Relaxed structures from a DFT study of these cases:
- a layer of atomic H on the Co/Si-terminated CoSi(100) surface; 10.3 H atoms/nm²
- subsurface interstitial H under the Co/Si-terminated CoSi(100) surface
- inward diffusion of H at the Co/Si-terminated CoSi(100) surface
- outward diffusion of H at the Co/Si-terminated CoSi(100) surface
- the transition state for diffusion of H into the Co/Si-terminated CoSi(100) surface

They can include metastable forms, forms that only their symmetry keeps from distorting, and reference structures, such as a clean host or a free molecule. Many lattices were held, and may come from another functional. Learned potentials proposed many of the starting structures, and made any amorphous part.

A slab (40 Co, 8 H and 40 Si atoms), relaxed in rev-vdW-DF2 with the first 24 atoms held:
88
Lattice="8.833 0 0 0 8.833 0 0 0 23.3" pbc="T T F"
Co 3.776 1.568 5.5
Co 8.193 1.568 5.5
Co 3.776 5.985 5.5
Co 8.193 5.985 5.5
Si 2.903 3.722 5.555
Si 7.319 3.722 5.555
Si 2.903 8.139 5.555
Si 7.319 8.139 5.555
Si 1.514 1.514 6.374
Si 5.93 1.514 6.374
Co 0.64 3.776 6.428
Co 5.056 3.776 6.428
Si 1.514 5.93 6.374
Si 5.93 5.93 6.374
Co 0.64 8.193 6.428
Co 5.056 8.193 6.428
Co 2.848 2.848 7.708
Co 7.265 2.848 7.708
Co 2.848 7.265 7.708
Co 7.265 7.265 7.708
Si 3.722 0.695 7.763
Si 8.139 0.695 7.763
Si 3.722 5.111 7.763
Si 8.139 5.111 7.763
Co 1.575 0.632 8.637
Co 5.99 0.634 8.634
Si 0.696 2.884 8.562
Si 5.102 2.891 8.566
Co 1.572 5.046 8.636
Co 5.99 5.047 8.645
Si 0.686 7.308 8.568
Si 5.096 7.317 8.559
Co 8.199 1.546 9.929
Co 3.776 1.56 9.93
Si 7.366 3.692 9.91
Co 3.769 5.971 9.925
Co 8.192 5.968 9.931
Si 2.892 3.707 9.979
Si 2.901 8.131 9.977
Si 7.329 8.137 9.969
Si 1.513 1.501 10.804
Si 5.926 1.495 10.798
Co 0.638 3.769 10.847
Co 5.053 3.766 10.84
Si 1.521 5.925 10.791
Si 5.912 5.997 10.751
Co 0.646 8.181 10.838
Co 5.051 8.2 10.833
H 6.413 4.2 11.717
Co 2.844 2.838 12.137
Co 7.25 2.827 12.123
Co 2.835 7.256 12.13
Co 7.258 7.266 12.121
Si 3.718 0.677 12.216
Si 8.135 0.664 12.206
Si 3.712 5.096 12.198
Si 8.209 5.148 12.213
Si 0.697 2.907 13.008
Co 6.003 5.088 13.043
Si 0.7 7.334 13.014
Si 5.114 7.33 13.002
Co 1.569 0.627 13.083
Co 5.983 0.633 13.093
Si 5.085 2.886 13.053
Co 1.58 5.044 13.095
Co 3.736 1.56 14.346
Co 8.179 1.592 14.298
Co 3.771 6.002 14.294
Co 8.179 6.011 14.31
Si 2.951 3.739 14.553
Si 7.353 3.749 14.551
Si 2.939 8.15 14.559
Si 7.35 8.166 14.568
Si 1.508 1.613 15.203
Si 5.911 1.624 15.228
Co 5.153 3.832 15.172
Si 1.522 6.035 15.206
Si 5.927 6.022 15.237
Co 0.695 3.807 15.254
Co 0.694 8.221 15.257
Co 5.124 8.212 15.258
H 1.274 0.342 16.394
H 5.713 0.258 16.407
H 1.295 4.765 16.387
H 5.701 4.832 16.416
H 0.106 3.283 16.512
H 0.053 7.737 16.507
H 4.563 7.719 16.539

A slab (40 Co, 8 H and 40 Si atoms), relaxed in rev-vdW-DF2 with the first 24 atoms held:
88
Lattice="8.833 0 0 0 8.833 0 0 0 23.3" pbc="T T F"
Co 3.776 1.568 5.5
Co 8.193 1.568 5.5
Co 3.776 5.985 5.5
Co 8.193 5.985 5.5
Si 2.903 3.722 5.555
Si 7.319 3.722 5.555
Si 2.903 8.139 5.555
Si 7.319 8.139 5.555
Si 1.514 1.514 6.374
Si 5.93 1.514 6.374
Co 0.64 3.776 6.428
Co 5.056 3.776 6.428
Si 1.514 5.93 6.374
Si 5.93 5.93 6.374
Co 0.64 8.193 6.428
Co 5.056 8.193 6.428
Co 2.848 2.848 7.708
Co 7.265 2.848 7.708
Co 2.848 7.265 7.708
Co 7.265 7.265 7.708
Si 3.722 0.695 7.763
Si 8.139 0.695 7.763
Si 3.722 5.111 7.763
Si 8.139 5.111 7.763
Co 1.582 0.631 8.642
Co 5.99 0.629 8.631
Si 0.687 2.892 8.563
Si 5.106 2.891 8.558
Co 5.991 5.045 8.641
Co 1.564 5.059 8.624
Si 0.687 7.311 8.566
Si 5.101 7.308 8.567
Co 8.206 1.546 9.921
Co 3.781 1.557 9.93
Co 3.778 5.964 9.928
Co 8.194 5.965 9.925
Si 2.876 3.736 9.95
Si 7.325 3.705 9.971
Si 2.902 8.118 9.983
Si 7.33 8.116 9.964
Si 1.503 1.496 10.804
Si 6.001 1.452 10.786
Co 0.647 3.762 10.837
Co 5.058 3.764 10.842
Si 1.507 5.917 10.795
Si 5.932 5.931 10.793
Co 0.644 8.178 10.835
Co 5.054 8.189 10.843
H 4.207 2.405 11.302
Co 2.833 2.832 12.132
Co 7.251 2.832 12.12
Co 2.829 7.235 12.135
Co 7.261 7.269 12.119
Si 8.141 0.667 12.214
Si 3.724 5.097 12.206
Si 8.138 5.094 12.19
Si 3.708 0.597 12.268
Si 0.678 2.901 13.004
Co 5.999 5.082 13.04
Si 0.689 7.319 13.003
Si 5.123 7.309 13.01
Co 1.564 0.619 13.084
Co 5.981 0.629 13.095
Si 5.179 2.93 13.1
Co 1.571 5.029 13.083
Co 3.76 1.583 14.325
Co 8.172 1.588 14.308
Co 3.764 5.993 14.309
Co 8.176 6.006 14.292
Si 2.957 3.742 14.546
Si 7.355 3.754 14.546
Si 2.934 8.148 14.577
Si 7.35 8.162 14.567
Si 1.516 1.612 15.194
Co 0.699 3.799 15.249
Co 5.158 3.83 15.217
Si 1.515 6.026 15.193
Si 5.93 6.021 15.224
Si 5.916 1.615 15.254
Co 0.694 8.218 15.255
Co 5.116 8.212 15.255
H 5.716 0.24 16.414
H 1.28 0.342 16.387
H 1.282 4.76 16.382
H 5.739 4.837 16.425
H 0.131 3.271 16.515
H 0.05 7.745 16.508
H 4.528 7.733 16.531

A slab (40 Co, 8 H and 40 Si atoms), relaxed in rev-vdW-DF2 with the first 24 atoms held:
88
Lattice="8.833 0 0 0 8.833 0 0 0 23.3" pbc="T T F"
Co 3.776 1.568 5.5
Co 8.193 1.568 5.5
Co 3.776 5.985 5.5
Co 8.193 5.985 5.5
Si 2.903 3.722 5.555
Si 7.319 3.722 5.555
Si 2.903 8.139 5.555
Si 7.319 8.139 5.555
Si 1.514 1.514 6.374
Si 5.93 1.514 6.374
Co 0.64 3.776 6.428
Co 5.056 3.776 6.428
Si 1.514 5.93 6.374
Si 5.93 5.93 6.374
Co 0.64 8.193 6.428
Co 5.056 8.193 6.428
Co 2.848 2.848 7.708
Co 7.265 2.848 7.708
Co 2.848 7.265 7.708
Co 7.265 7.265 7.708
Si 3.722 0.695 7.763
Si 8.139 0.695 7.763
Si 3.722 5.111 7.763
Si 8.139 5.111 7.763
Co 1.571 0.632 8.636
Co 5.99 0.632 8.643
Si 0.686 2.891 8.568
Si 5.096 2.9 8.559
Co 1.576 5.047 8.636
Co 5.99 5.051 8.634
Si 0.697 7.302 8.561
Si 5.102 7.31 8.565
Co 3.767 1.554 9.928
Co 8.191 1.552 9.934
Co 3.778 5.978 9.925
Co 8.201 5.964 9.925
Si 7.368 8.113 9.908
Si 2.901 3.713 9.977
Si 7.327 3.718 9.97
Si 2.894 8.127 9.978
Si 1.522 1.509 10.795
Si 5.91 1.58 10.751
Co 0.646 3.763 10.839
Co 5.052 3.777 10.83
Si 1.515 5.92 10.798
Si 5.93 5.917 10.789
Co 0.641 8.188 10.843
Co 5.056 8.195 10.843
H 6.412 8.629 11.729
Co 2.841 2.843 12.135
Co 7.249 2.834 12.126
Co 2.84 7.254 12.129
Co 7.26 7.262 12.113
Si 3.715 0.682 12.212
Si 8.206 0.724 12.226
Si 3.717 5.092 12.203
Si 8.141 5.086 12.192
Si 0.7 2.912 13.012
Si 5.118 2.925 13.019
Co 5.996 5.085 13.035
Si 0.698 7.329 13.006
Si 5.083 7.293 13.036
Co 1.584 0.629 13.092
Co 5.989 0.627 13.107
Co 1.566 5.043 13.084
Co 3.763 1.582 14.324
Co 8.183 1.591 14.32
Co 3.748 5.981 14.32
Co 8.175 6.013 14.285
Si 2.949 3.737 14.542
Si 7.348 3.75 14.524
Si 2.939 8.153 14.563
Si 7.354 8.165 14.596
Si 1.522 1.617 15.204
Si 5.912 1.628 15.242
Co 0.691 3.805 15.249
Co 5.152 3.822 15.187
Si 1.508 6.029 15.201
Si 5.929 6.011 15.218
Co 0.7 8.221 15.261
Co 5.119 8.211 15.256
H 1.298 0.339 16.392
H 5.716 0.251 16.409
H 1.269 4.769 16.387
H 5.721 4.815 16.407
H 0.111 3.271 16.507
H 0.068 7.74 16.516
H 4.531 7.739 16.534

A slab (40 Co, 8 H and 40 Si atoms), relaxed in rev-vdW-DF2 with the first 24 atoms held:
88
Lattice="8.833 0 0 0 8.833 0 0 0 23.3" pbc="T T F"
Co 3.776 1.568 5.5
Co 8.193 1.568 5.5
Co 3.776 5.985 5.5
Co 8.193 5.985 5.5
Si 2.903 3.722 5.555
Si 7.319 3.722 5.555
Si 2.903 8.139 5.555
Si 7.319 8.139 5.555
Si 1.514 1.514 6.374
Si 5.93 1.514 6.374
Co 0.64 3.776 6.428
Co 5.056 3.776 6.428
Si 1.514 5.93 6.374
Si 5.93 5.93 6.374
Co 0.64 8.193 6.428
Co 5.056 8.193 6.428
Co 2.848 2.848 7.708
Co 7.265 2.848 7.708
Co 2.848 7.265 7.708
Co 7.265 7.265 7.708
Si 3.722 0.695 7.763
Si 8.139 0.695 7.763
Si 3.722 5.111 7.763
Si 8.139 5.111 7.763
Co 1.575 0.629 8.631
Co 5.997 0.632 8.641
Si 0.69 2.891 8.556
Si 5.103 2.892 8.564
Co 1.576 5.043 8.641
Co 5.979 5.062 8.624
Si 0.687 7.307 8.566
Si 5.102 7.311 8.567
Co 3.787 1.544 9.924
Co 8.199 1.557 9.925
Si 7.29 3.737 9.947
Co 3.774 5.963 9.928
Co 8.198 5.964 9.925
Si 2.91 3.703 9.975
Si 2.913 8.114 9.969
Si 7.319 8.12 9.978
Si 1.587 1.451 10.785
Si 5.917 1.496 10.805
Co 0.643 3.768 10.844
Co 5.063 3.757 10.837
Si 1.515 5.928 10.795
Si 5.924 5.92 10.792
Co 0.638 8.188 10.84
Co 5.061 8.179 10.839
H 8.623 2.405 11.289
Co 2.838 2.832 12.126
Co 7.247 2.832 12.125
Co 7.254 7.249 12.126
Co 2.835 7.253 12.126
Si 3.732 0.667 12.22
Si 3.722 5.089 12.198
Si 8.14 5.102 12.199
Si 8.117 0.599 12.261
Si 5.107 2.915 13.023
Co 5.998 5.071 13.037
Si 0.699 7.312 13.008
Si 5.114 7.315 13.006
Co 1.568 0.624 13.082
Co 5.977 0.625 13.097
Si 0.749 2.915 13.08
Co 1.572 5.043 13.09
Co 3.747 1.577 14.33
Co 8.185 1.592 14.304
Co 3.763 5.997 14.298
Co 8.175 6.002 14.3
Si 7.354 3.748 14.535
Si 2.957 3.747 14.559
Si 2.937 8.153 14.552
Si 7.343 8.155 14.59
Si 1.521 1.601 15.222
Si 5.909 1.623 15.225
Co 5.153 3.821 15.182
Si 1.518 6.035 15.205
Si 5.923 6.01 15.217
Co 0.702 3.808 15.272
Co 0.689 8.218 15.254
Co 5.118 8.208 15.257
H 1.285 0.323 16.398
H 5.703 0.258 16.406
H 1.295 4.776 16.399
H 5.71 4.819 16.409
H 0.132 3.269 16.534
H 0.024 7.744 16.494
H 4.56 7.718 16.541

A slab (40 Co, 8 H and 40 Si atoms), relaxed in rev-vdW-DF2 with the first 24 atoms held:
88
Lattice="8.833 0 0 0 8.833 0 0 0 23.3" pbc="T T F"
Co 3.776 1.568 5.5
Co 8.193 1.568 5.5
Co 3.776 5.985 5.5
Co 8.193 5.985 5.5
Si 2.903 3.722 5.555
Si 7.319 3.722 5.555
Si 2.903 8.139 5.555
Si 7.319 8.139 5.555
Si 1.514 1.514 6.374
Si 5.93 1.514 6.374
Co 0.64 3.776 6.428
Co 5.056 3.776 6.428
Si 1.514 5.93 6.374
Si 5.93 5.93 6.374
Co 0.64 8.193 6.428
Co 5.056 8.193 6.428
Co 2.848 2.848 7.708
Co 7.265 2.848 7.708
Co 2.848 7.265 7.708
Co 7.265 7.265 7.708
Si 3.722 0.695 7.763
Si 8.139 0.695 7.763
Si 3.722 5.111 7.763
Si 8.139 5.111 7.763
Co 1.571 0.631 8.637
Co 5.99 0.631 8.643
Si 0.686 2.89 8.568
Si 5.096 2.899 8.559
Co 1.576 5.047 8.635
Co 5.99 5.051 8.633
Si 0.697 7.302 8.562
Si 5.102 7.31 8.565
Co 8.191 1.55 9.935
Co 3.766 1.553 9.928
Co 3.777 5.978 9.926
Co 8.2 5.964 9.925
Si 7.367 8.112 9.91
Si 2.9 3.713 9.977
Si 7.327 3.717 9.969
Si 2.893 8.127 9.98
Si 1.52 1.508 10.795
Si 5.91 1.578 10.751
Co 0.647 3.764 10.837
Co 5.052 3.775 10.829
Si 1.514 5.92 10.799
Si 5.929 5.917 10.788
Co 0.64 8.187 10.845
Co 5.054 8.192 10.844
H 6.413 8.623 11.726
Co 2.84 2.843 12.133
Co 7.252 2.835 12.123
Co 2.839 7.252 12.131
Co 7.254 7.261 12.118
Si 3.714 0.683 12.209
Si 8.203 0.718 12.23
Si 3.716 5.092 12.203
Si 8.142 5.087 12.192
Si 0.7 2.914 13.008
Si 5.117 2.92 13.013
Co 5.995 5.078 13.027
Si 0.693 7.331 13.011
Co 1.584 0.628 13.091
Co 5.987 0.629 13.095
Co 1.566 5.045 13.086
Si 5.084 7.296 13.051
Co 3.759 1.586 14.324
Co 8.19 1.596 14.316
Co 3.741 5.977 14.325
Co 8.171 6.017 14.287
Si 2.947 3.736 14.542
Si 7.346 3.75 14.521
Si 2.943 8.149 14.54
Si 7.347 8.184 14.651
Si 1.524 1.616 15.204
Si 5.923 1.637 15.212
Co 0.687 3.805 15.247
Co 5.151 3.814 15.186
Si 1.504 6.029 15.204
Si 5.928 5.999 15.193
Co 0.7 8.221 15.264
Co 5.131 8.229 15.256
H 1.303 0.35 16.392
H 1.267 4.765 16.388
H 5.73 4.79 16.392
H 0.099 3.27 16.501
H 0.034 7.748 16.507
H 4.677 7.983 16.78
H 5.268 8.632 16.815

A slab (40 Co, 8 H and 40 Si atoms), relaxed in rev-vdW-DF2 with the first 24 atoms held:
88
Lattice="8.833 0 0 0 8.833 0 0 0 23.3" pbc="T T F"
Co 3.776 1.568 5.5
Co 8.193 1.568 5.5
Co 3.776 5.985 5.5
Co 8.193 5.985 5.5
Si 2.903 3.722 5.555
Si 7.319 3.722 5.555
Si 2.903 8.139 5.555
Si 7.319 8.139 5.555
Si 1.514 1.514 6.374
Si 5.93 1.514 6.374
Co 0.64 3.776 6.428
Co 5.056 3.776 6.428
Si 1.514 5.93 6.374
Si 5.93 5.93 6.374
Co 0.64 8.193 6.428
Co 5.056 8.193 6.428
Co 2.848 2.848 7.708
Co 7.265 2.848 7.708
Co 2.848 7.265 7.708
Co 7.265 7.265 7.708
Si 3.722 0.695 7.763
Si 8.139 0.695 7.763
Si 3.722 5.111 7.763
Si 8.139 5.111 7.763
Co 1.574 0.632 8.634
Co 5.989 0.636 8.631
Si 0.688 2.89 8.565
Si 5.104 2.892 8.567
Co 1.576 5.048 8.631
Co 5.992 5.047 8.632
Si 0.689 7.31 8.565
Si 5.103 7.312 8.564
Co 3.777 1.555 9.927
Co 8.193 1.552 9.926
Co 3.775 5.971 9.919
Co 8.198 5.969 9.92
Si 2.908 3.708 9.972
Si 7.321 3.704 9.97
Si 2.903 8.13 9.97
Si 7.324 8.133 9.957
Si 1.512 1.502 10.796
Si 5.931 1.504 10.8
Co 0.655 3.756 10.822
Co 5.062 3.764 10.836
Si 1.513 5.919 10.786
Si 5.926 5.922 10.774
Co 0.637 8.188 10.836
Co 5.059 8.192 10.826
Co 2.844 2.843 12.128
Co 7.255 2.841 12.127
Co 2.824 7.26 12.113
Co 7.255 7.256 12.091
Si 3.718 0.689 12.196
Si 8.132 0.675 12.213
Si 3.719 5.096 12.186
Si 8.167 5.07 12.166
Si 0.698 2.905 12.995
Si 5.119 2.91 13.013
Co 5.999 5.084 13.033
Si 0.699 7.333 12.999
Si 5.049 7.366 12.979
Co 1.571 0.629 13.077
Co 5.996 0.615 13.098
Co 1.569 5.045 13.076
H 6.829 6.475 13.514
Co 3.754 1.573 14.317
Co 8.183 1.603 14.312
Co 3.767 6.007 14.283
Co 8.188 6.021 14.294
Si 2.952 3.741 14.524
Si 7.349 3.754 14.529
Si 2.939 8.162 14.553
Si 7.362 8.241 14.694
Si 1.525 1.628 15.191
Si 5.906 1.64 15.213
Co 0.692 3.818 15.237
Co 5.149 3.83 15.166
Si 1.535 6.038 15.194
Si 5.848 5.994 15.33
Co 0.708 8.232 15.262
Co 5.123 8.204 15.27
H 5.675 0.241 16.427
H 1.319 0.335 16.387
H 1.299 4.779 16.374
H 0.058 3.319 16.485
H 5.636 4.773 16.48
H 0.097 7.754 16.531
H 4.503 7.798 16.557

A slab (40 Co, 8 H and 40 Si atoms), relaxed in rev-vdW-DF2 with the first 24 atoms held:
88
Lattice="8.833 0 0 0 8.833 0 0 0 23.3" pbc="T T F"
Co 3.776 1.568 5.5
Co 8.193 1.568 5.5
Co 3.776 5.985 5.5
Co 8.193 5.985 5.5
Si 2.903 3.722 5.555
Si 7.319 3.722 5.555
Si 2.903 8.139 5.555
Si 7.319 8.139 5.555
Si 1.514 1.514 6.374
Si 5.93 1.514 6.374
Co 0.64 3.776 6.428
Co 5.056 3.776 6.428
Si 1.514 5.93 6.374
Si 5.93 5.93 6.374
Co 0.64 8.193 6.428
Co 5.056 8.193 6.428
Co 2.848 2.848 7.708
Co 7.265 2.848 7.708
Co 2.848 7.265 7.708
Co 7.265 7.265 7.708
Si 3.722 0.695 7.763
Si 8.139 0.695 7.763
Si 3.722 5.111 7.763
Si 8.139 5.111 7.763
Co 1.578 0.63 8.636
Co 5.988 0.63 8.627
Si 0.692 2.894 8.566
Si 5.102 2.894 8.566
Co 1.577 5.047 8.637
Co 5.991 5.052 8.633
Si 0.69 7.312 8.565
Si 5.103 7.309 8.565
Co 8.212 1.547 9.906
Co 3.768 1.556 9.925
Co 3.777 5.972 9.924
Co 8.199 5.977 9.92
Si 2.901 3.709 9.981
Si 7.327 3.71 9.954
Si 2.906 8.129 9.977
Si 7.325 8.132 9.969
Si 1.511 1.505 10.803
Si 5.912 1.494 10.774
Co 0.635 3.775 10.847
Co 5.056 3.767 10.832
Si 1.53 5.928 10.788
Si 5.93 5.926 10.789
Co 0.647 8.183 10.838
Co 5.061 8.188 10.83
Co 7.263 2.769 12.04
Co 2.834 2.837 12.137
Co 2.843 7.266 12.127
Co 7.263 7.279 12.122
Si 3.725 0.684 12.206
Si 8.151 0.668 12.21
Si 3.722 5.095 12.194
Si 8.199 5.176 12.174
Si 0.688 2.919 13.022
Si 5.115 2.916 13.008
Co 6.016 5.092 13.029
Si 0.708 7.334 13.013
Si 5.117 7.34 12.994
Co 1.576 0.632 13.095
Co 5.994 0.646 13.087
H 7.124 3.92 13.082
Co 1.566 5.043 13.085
Co 3.766 1.586 14.323
Co 8.195 1.612 14.313
Co 3.776 6.007 14.286
Co 8.173 6.022 14.323
Si 2.956 3.741 14.542
Si 2.955 8.165 14.55
Si 7.367 8.18 14.559
Si 7.385 3.741 15.041
Si 1.534 1.612 15.219
Si 5.923 1.645 15.196
Co 5.167 3.875 15.191
Si 1.536 6.037 15.197
Si 5.934 6.042 15.2
Co 5.139 8.235 15.248
Co 0.718 3.826 15.301
Co 0.711 8.213 15.259
H 1.288 0.327 16.398
H 5.73 0.294 16.388
H 1.443 4.753 16.395
H 5.484 4.858 16.447
H 8.614 3.556 16.487
H 0.116 7.69 16.516
H 4.661 7.708 16.55

A slab (40 Co, 8 H and 40 Si atoms), relaxed in rev-vdW-DF2 with the first 24 atoms held:
88
Lattice="8.833 0 0 0 8.833 0 0 0 23.3" pbc="T T F"
Co 3.776 1.568 5.5
Co 8.193 1.568 5.5
Co 3.776 5.985 5.5
Co 8.193 5.985 5.5
Si 2.903 3.722 5.555
Si 7.319 3.722 5.555
Si 2.903 8.139 5.555
Si 7.319 8.139 5.555
Si 1.514 1.514 6.374
Si 5.93 1.514 6.374
Co 0.64 3.776 6.428
Co 5.056 3.776 6.428
Si 1.514 5.93 6.374
Si 5.93 5.93 6.374
Co 0.64 8.193 6.428
Co 5.056 8.193 6.428
Co 2.848 2.848 7.708
Co 7.265 2.848 7.708
Co 2.848 7.265 7.708
Co 7.265 7.265 7.708
Si 3.722 0.695 7.763
Si 8.139 0.695 7.763
Si 3.722 5.111 7.763
Si 8.139 5.111 7.763
Co 1.575 0.634 8.635
Co 5.992 0.632 8.63
Si 0.687 2.893 8.566
Si 5.105 2.892 8.568
Co 1.574 5.048 8.632
Co 5.992 5.047 8.634
Si 0.687 7.311 8.564
Si 5.105 7.311 8.564
Co 3.778 1.553 9.929
Co 8.197 1.553 9.924
Co 3.771 5.973 9.913
Co 8.193 5.968 9.922
Si 2.902 3.701 9.968
Si 7.322 3.709 9.973
Si 2.905 8.13 9.97
Si 7.323 8.126 9.969
Si 1.515 1.504 10.798
Si 5.935 1.497 10.786
Co 0.65 3.767 10.835
Co 5.058 3.764 10.843
Si 1.504 5.926 10.784
Si 5.927 5.923 10.785
Co 0.643 8.185 10.83
Co 5.061 8.184 10.829
Co 2.842 2.839 12.134
Co 7.261 2.833 12.118
Si 3.672 5.106 12.128
Co 2.827 7.258 12.115
Co 7.261 7.258 12.115
Si 3.715 0.667 12.2
Si 8.137 0.67 12.194
Si 8.149 5.092 12.188
Si 5.133 2.841 12.977
Si 0.688 2.897 12.997
Co 6.002 5.072 13.032
Si 0.692 7.32 12.996
Si 5.116 7.324 12.989
Co 1.569 0.622 13.079
Co 5.986 0.611 13.074
Co 1.576 5.028 13.097
H 4.646 4.659 13.936
Co 3.752 1.573 14.319
Co 8.172 1.577 14.295
Co 3.758 6.021 14.284
Co 8.173 6 14.291
Si 7.344 3.735 14.52
Si 7.354 8.162 14.548
Si 2.884 3.68 14.599
Si 2.933 8.167 14.553
Si 1.487 1.595 15.202
Si 5.918 1.601 15.209
Co 5.141 3.791 15.187
Si 1.508 6.028 15.198
Co 5.117 8.202 15.249
Co 0.665 3.802 15.255
Si 5.971 6.045 15.255
Co 0.691 8.21 15.25
H 1.288 0.321 16.392
H 5.704 0.252 16.397
H 1.268 4.765 16.384
H 5.697 4.848 16.399
H 0.024 3.317 16.505
H 0.022 7.736 16.49
H 4.537 7.734 16.531

A slab (40 Co, 8 H and 40 Si atoms), relaxed in rev-vdW-DF2 with the first 24 atoms held:
88
Lattice="8.833 0 0 0 8.833 0 0 0 23.3" pbc="T T F"
Co 3.776 1.568 5.5
Co 8.193 1.568 5.5
Co 3.776 5.985 5.5
Co 8.193 5.985 5.5
Si 2.903 3.722 5.555
Si 7.319 3.722 5.555
Si 2.903 8.139 5.555
Si 7.319 8.139 5.555
Si 1.514 1.514 6.374
Si 5.93 1.514 6.374
Co 0.64 3.776 6.428
Co 5.056 3.776 6.428
Si 1.514 5.93 6.374
Si 5.93 5.93 6.374
Co 0.64 8.193 6.428
Co 5.056 8.193 6.428
Co 2.848 2.848 7.708
Co 7.265 2.848 7.708
Co 2.848 7.265 7.708
Co 7.265 7.265 7.708
Si 3.722 0.695 7.763
Si 8.139 0.695 7.763
Si 3.722 5.111 7.763
Si 8.139 5.111 7.763
Co 1.575 0.634 8.635
Co 5.992 0.632 8.63
Si 0.687 2.893 8.566
Si 5.105 2.892 8.568
Co 1.575 5.048 8.631
Co 5.992 5.048 8.634
Si 0.687 7.311 8.565
Si 5.105 7.311 8.564
Co 3.779 1.553 9.927
Co 8.197 1.552 9.924
Co 3.771 5.974 9.913
Co 8.193 5.969 9.921
Si 2.903 3.701 9.966
Si 7.323 3.709 9.971
Si 2.905 8.13 9.971
Si 7.322 8.125 9.971
Si 1.515 1.504 10.798
Si 5.937 1.495 10.785
Co 0.652 3.769 10.831
Co 5.058 3.763 10.84
Si 1.504 5.927 10.784
Si 5.927 5.923 10.786
Co 0.643 8.184 10.832
Co 5.061 8.181 10.832
Co 2.843 2.839 12.131
Co 7.266 2.836 12.112
Si 3.673 5.106 12.128
Co 2.828 7.257 12.116
Co 7.256 7.259 12.12
Si 3.716 0.669 12.196
Si 8.136 0.665 12.197
Si 8.15 5.094 12.186
Si 5.134 2.839 12.97
Si 0.69 2.901 12.991
Co 6.003 5.065 13.024
Si 0.689 7.324 13
Si 5.118 7.325 13.005
Co 1.573 0.621 13.078
Co 5.988 0.612 13.061
Co 1.577 5.03 13.096
H 4.644 4.659 13.93
Co 3.751 1.579 14.318
Co 8.183 1.582 14.288
Co 3.751 6.013 14.289
Co 8.174 6.004 14.289
Si 7.346 3.735 14.518
Si 2.942 8.164 14.529
Si 2.885 3.681 14.596
Si 7.35 8.181 14.606
Si 1.493 1.595 15.2
Si 5.929 1.609 15.174
Co 5.144 3.785 15.183
Si 1.506 6.028 15.2
Si 5.972 6.032 15.222
Co 5.13 8.22 15.248
Co 0.664 3.803 15.252
Co 0.694 8.212 15.254
H 1.294 0.333 16.392
H 1.272 4.759 16.384
H 5.709 4.823 16.379
H 0.013 3.32 16.497
H 8.831 7.751 16.485
H 4.658 7.992 16.767
H 5.274 8.622 16.8

A slab (40 Co, 8 H and 40 Si atoms), relaxed in rev-vdW-DF2 with the first 24 atoms held:
88
Lattice="8.833 0 0 0 8.833 0 0 0 23.3" pbc="T T F"
Co 3.776 1.568 5.5
Co 8.193 1.568 5.5
Co 3.776 5.985 5.5
Co 8.193 5.985 5.5
Si 2.903 3.722 5.555
Si 7.319 3.722 5.555
Si 2.903 8.139 5.555
Si 7.319 8.139 5.555
Si 1.514 1.514 6.374
Si 5.93 1.514 6.374
Co 0.64 3.776 6.428
Co 5.056 3.776 6.428
Si 1.514 5.93 6.374
Si 5.93 5.93 6.374
Co 0.64 8.193 6.428
Co 5.056 8.193 6.428
Co 2.848 2.848 7.708
Co 7.265 2.848 7.708
Co 2.848 7.265 7.708
Co 7.265 7.265 7.708
Si 3.722 0.695 7.763
Si 8.139 0.695 7.763
Si 3.722 5.111 7.763
Si 8.139 5.111 7.763
Co 1.582 0.631 8.642
Co 5.99 0.63 8.631
Si 0.687 2.892 8.563
Si 5.106 2.892 8.558
Co 5.991 5.045 8.641
Co 1.564 5.059 8.623
Si 0.687 7.311 8.566
Si 5.101 7.308 8.567
Co 8.205 1.545 9.922
Co 3.781 1.557 9.93
Co 3.778 5.963 9.929
Co 8.193 5.965 9.924
Si 2.875 3.736 9.951
Si 7.325 3.705 9.971
Si 2.902 8.119 9.983
Si 7.327 8.115 9.966
Si 1.503 1.496 10.804
Si 6.001 1.453 10.787
Co 0.647 3.761 10.835
Co 5.058 3.764 10.843
Si 1.508 5.918 10.793
Si 5.931 5.932 10.794
Co 0.643 8.175 10.835
Co 5.055 8.188 10.843
H 4.205 2.405 11.303
Co 2.83 2.836 12.136
Co 7.253 2.835 12.117
Co 2.832 7.235 12.133
Co 7.255 7.268 12.124
Si 8.138 0.663 12.215
Si 3.724 5.094 12.209
Si 8.138 5.098 12.186
Si 3.71 0.602 12.262
Si 0.68 2.907 13.009
Co 6 5.075 13.037
Si 0.683 7.319 13.003
Si 5.125 7.313 13.023
Co 1.565 0.613 13.068
Co 5.981 0.633 13.084
Si 5.174 2.931 13.1
Co 1.571 5.03 13.07
Co 3.754 1.592 14.325
Co 8.178 1.593 14.305
Co 3.762 5.991 14.311
Co 8.17 6.009 14.294
Si 7.365 3.751 14.525
Si 2.935 8.145 14.547
Si 2.951 3.757 14.592
Si 7.341 8.18 14.617
Si 1.516 1.597 15.162
Si 5.926 1.621 15.226
Co 5.162 3.821 15.225
Si 1.517 6.04 15.156
Si 5.931 6.008 15.2
Co 0.722 3.833 15.251
Co 0.693 8.222 15.253
Co 5.123 8.231 15.253
H 1.314 0.314 16.38
H 5.741 4.826 16.423
H 8.83 7.795 16.497
H 0.296 3.562 16.774
H 0.881 4.223 16.807
H 4.594 8.031 16.756
H 5.308 8.543 16.824
